Relaxed point defects in Lu2Os (I4/mmm)

Each is one defect in a periodic cell, named by the atoms that it adds and removes. Nearby atoms may have rearranged, and its site needn't be the most stable one. Unless it was free, the lattice is the bulk crystal's, which may come from another functional.

One interstitial He atom (HeLu32Os16), relaxed in r2SCAN with the lattice free:
49
Lattice="6.6749 6.6748 0.0003 6.6749 -6.6748 -0.0003 0.0001 -0.0006 -12.5018" pbc="T T T"
Os 10.021 -0.021 -12.491
Os 6.669 6.653 -12.49
Lu 5.008 -4.964 -10.933
Lu 5.008 -1.677 -10.896
Lu 8.344 -1.691 -10.897
Lu 1.672 1.649 -10.897
Lu 5.008 1.634 -10.896
Lu 8.344 1.649 -10.897
Lu 5.008 4.92 -10.933
Lu 8.346 4.984 -10.897
He 11.683 -0.024 -9.359
Lu 6.678 -3.358 -7.824
Lu 0.066 -0.021 -7.788
Lu 3.352 -0.021 -7.825
Lu 6.664 -0.021 -7.825
Lu 9.95 -0.021 -7.788
Lu 3.338 3.315 -7.824
Lu 6.678 3.315 -7.824
Lu 10.013 3.317 -7.824
Os 5.008 -1.69 -6.22
Os 8.34 -1.691 -6.208
Os 1.676 1.648 -6.208
Os 5.008 1.648 -6.22
Os 8.34 1.648 -6.208
Os 11.683 1.64 -6.231
Os 5.008 4.992 -6.231
Os 8.351 4.984 -6.208
Lu 6.672 -3.359 -4.621
Lu 3.341 -0.021 -4.619
Lu 6.675 -0.021 -4.619
Lu 10.018 -0.021 -4.614
Lu 3.344 3.317 -4.62
Lu 6.672 3.317 -4.62
Lu 10.019 3.316 -4.621
Lu 6.672 6.654 -4.614
Lu 5.008 -1.688 -1.601
Lu 8.346 -1.685 -1.599
Lu 1.67 1.644 -1.599
Lu 5.008 1.646 -1.601
Lu 8.346 1.644 -1.599
Lu 11.683 1.644 -1.605
Lu 5.008 4.99 -1.605
Lu 8.345 4.99 -1.599
Os 6.677 -3.353 -0.012
Os 3.339 -0.021 0
Os 6.677 -0.021 0
Os 3.338 3.311 -0.012
Os 6.677 3.311 -0.012
Os 10.013 3.322 -0.011
